Relaxed structures: Fd-3m Ge(100) on P21/c Ca3WO6(001)

2 cells of Ge(100) on 1 of Ca3WO6(001), with [010] along [100]; the film is strained by +2.7% and −2.5% in the plane and +0.1% along its normal. The learned potential PET-MAD placed the film on the substrate, for up to three pairs of terminations. DFT then relaxed up to 6 Å on each side of the interface, with the rest of the substrate held and the rest of the film rigid, and the same atoms of each slab alone.

The interface (Ca15Ge32H4O30W5), relaxed in r2SCAN+rVV10:
86
Lattice="5.5181 0 0 0 5.8114 0 0 0 56" pbc="T T F"
O 0.948 4.418 6.592
O 1.636 1.131 7.122
Ca 2.792 3.073 7.162
W 0.288 5.799 7.561
O 4.601 1.487 7.755
O 4.194 4.713 7.867
Ca 3.065 0.414 9.222
O 0.895 5.412 9.232
Ca 5.452 3.156 9.281
O 2.243 2.666 9.466
O 4.402 1.844 10.842
O 3.798 4.499 10.761
W 2.839 2.919 11.276
Ca 0.091 5.791 11.35
O 1.284 3.922 11.698
O 1.936 1.302 11.86
O 3.485 3.217 13.088
Ca 0.178 2.558 13.237
Ca 2.752 5.464 13.333
O 4.964 0.311 13.482
O 0.994 4.208 14.71
O 1.647 1.016 14.873
W 0.073 0 15.277
Ca 2.833 2.906 15.277
O 4.019 4.796 15.681
O 4.671 1.604 15.843
O 0.702 5.5 17.072
Ca 2.913 0.348 17.22
Ca 5.487 3.253 17.317
O 2.18 2.595 17.465
O 3.729 4.51 18.694
O 4.381 1.89 18.856
Ca 0.049 0 19.26
W 2.808 2.906 19.26
O 1.235 3.922 19.665
O 1.887 1.302 19.827
O 3.424 3.212 21.063
Ca 0.124 2.551 21.167
Ca 2.703 5.465 21.297
O 4.907 0.32 21.438
O 0.904 4.167 22.668
O 1.568 1.041 22.822
Ca 2.764 2.909 23.262
W 0.011 5.807 23.251
O 3.94 4.79 23.623
O 4.567 1.573 23.875
O 0.696 5.447 24.947
Ca 2.792 0.362 25.082
Ca 5.514 3.286 25.101
O 2.069 2.502 25.533
Ge 4.026 4.6 27.289
Ge 2.31 2.761 27.358
Ge 3.078 0.664 28.599
Ge 0.286 3.59 28.626
Ge 4.496 2.07 30.05
Ge 1.625 5.093 30.041
Ge 3.054 3.578 31.405
Ge 0.288 0.66 31.517
Ge 1.672 2.115 32.875
Ge 4.431 5.021 32.875
Ge 3.051 0.662 34.291
Ge 0.292 3.568 34.291
Ge 4.431 2.115 35.706
Ge 1.672 5.021 35.706
Ge 0.292 0.662 37.121
Ge 3.051 3.568 37.121
Ge 1.672 2.115 38.537
Ge 4.431 5.021 38.537
Ge 3.051 0.662 39.952
Ge 0.292 3.568 39.952
Ge 4.431 2.115 41.368
Ge 1.672 5.021 41.368
Ge 0.292 0.662 42.783
Ge 3.051 3.568 42.783
Ge 1.671 2.117 44.197
Ge 4.43 5.023 44.197
Ge 3.052 0.665 45.618
Ge 0.293 3.571 45.618
Ge 4.429 2.12 47.025
Ge 1.67 5.026 47.025
Ge 0.299 0.674 48.404
Ge 3.058 3.58 48.404
H 1.224 1.444 49.329
H 3.983 4.35 49.329
H 2.152 2.822 49.359
H 4.911 5.728 49.359

The strained slab of Fd-3m Ge(100) alone (Ge32H4), relaxed in r2SCAN+rVV10:
36
Lattice="5.5181 0 0 0 5.8114 0 0 0 35.84" pbc="T T F"
Ge 1.951 2.637 6.737
Ge 3.622 4.415 7.561
Ge 2.912 0.84 8.295
Ge 0.264 3.555 8.392
Ge 4.463 2.022 9.818
Ge 1.618 5.048 9.798
Ge 3.056 3.55 11.191
Ge 0.304 0.657 11.291
Ge 1.668 2.114 12.655
Ge 4.427 5.02 12.655
Ge 3.047 0.661 14.071
Ge 0.288 3.567 14.071
Ge 4.427 2.114 15.486
Ge 1.668 5.02 15.486
Ge 0.288 0.661 16.901
Ge 3.047 3.567 16.901
Ge 1.668 2.114 18.317
Ge 4.427 5.02 18.317
Ge 3.047 0.661 19.732
Ge 0.288 3.567 19.732
Ge 4.427 2.114 21.147
Ge 1.668 5.02 21.147
Ge 0.288 0.661 22.563
Ge 3.047 3.567 22.563
Ge 1.667 2.116 23.977
Ge 4.426 5.022 23.977
Ge 3.048 0.664 25.398
Ge 0.289 3.57 25.398
Ge 4.425 2.119 26.804
Ge 1.666 5.025 26.804
Ge 0.295 0.673 28.183
Ge 3.054 3.578 28.183
H 1.22 1.443 29.109
H 2.148 2.821 29.139
H 3.979 4.349 29.109
H 4.907 5.726 29.139

The interface (Ca15Ge32H4O30W5), relaxed in r2SCAN+rVV10:
86
Lattice="5.5181 0 0 0 5.8114 0 0 0 56" pbc="T T F"
O 0.672 5.48 6.737
Ca 2.68 0.311 7.077
O 2.389 2.595 7.059
Ca 0.253 3.37 7.102
O 3.769 4.553 8.353
O 4.558 1.985 8.536
Ca 0.073 0.022 8.865
W 2.929 2.909 8.859
O 1.299 3.881 9.242
O 2.031 1.234 9.342
O 3.476 3.202 10.687
Ca 0.183 2.562 10.813
Ca 2.757 5.456 10.912
O 4.964 0.319 11.072
O 0.994 4.208 12.289
O 1.647 1.016 12.451
W 0.073 0 12.855
Ca 2.833 2.906 12.855
O 4.019 4.796 13.26
O 4.671 1.604 13.422
O 0.702 5.5 14.65
Ca 2.913 0.348 14.799
Ca 5.487 3.253 14.896
O 2.18 2.595 15.044
O 3.729 4.51 16.273
O 4.381 1.89 16.435
Ca 0.049 0 16.839
W 2.808 2.906 16.839
O 1.235 3.922 17.243
O 1.887 1.302 17.405
O 3.436 3.217 18.634
Ca 0.129 2.558 18.782
Ca 2.703 5.464 18.879
O 4.915 0.311 19.028
O 0.945 4.208 20.256
O 1.609 1.001 20.414
W 0.03 0.007 20.833
Ca 2.783 2.899 20.772
O 3.977 4.778 21.227
O 4.612 1.616 21.335
O 0.617 5.56 22.646
Ca 2.887 0.358 22.732
Ca 5.411 3.267 22.841
O 2.023 2.513 22.923
O 3.777 4.471 24.13
O 4.174 1.806 24.23
W 2.719 3.042 24.587
Ca 5.506 0.11 24.969
O 1.234 3.989 25.01
O 1.822 1.394 25.483
Ge 3.691 3.326 27.155
Ge 1.99 1.488 27.336
Ge 5.478 2.332 28.485
Ge 2.765 5.205 28.464
Ge 4.161 0.824 29.928
Ge 1.286 3.85 29.914
Ge 2.724 2.341 31.28
Ge 5.485 5.24 31.394
Ge 1.35 0.88 32.751
Ge 4.109 3.786 32.751
Ge 5.488 2.333 34.166
Ge 2.729 5.239 34.166
Ge 4.109 0.88 35.581
Ge 1.35 3.786 35.581
Ge 2.729 2.333 36.997
Ge 5.488 5.239 36.997
Ge 1.35 0.88 38.412
Ge 4.109 3.786 38.412
Ge 5.488 2.333 39.828
Ge 2.729 5.239 39.828
Ge 4.109 0.88 41.243
Ge 1.35 3.786 41.243
Ge 2.729 2.333 42.658
Ge 5.488 5.239 42.658
Ge 1.349 0.882 44.072
Ge 4.108 3.788 44.072
Ge 5.489 2.336 45.493
Ge 2.73 5.242 45.493
Ge 4.107 0.885 46.9
Ge 1.348 3.791 46.9
Ge 2.736 2.345 48.279
Ge 5.495 5.25 48.279
H 0.902 0.21 49.204
H 1.83 1.587 49.234
H 3.661 3.115 49.204
H 4.589 4.493 49.234
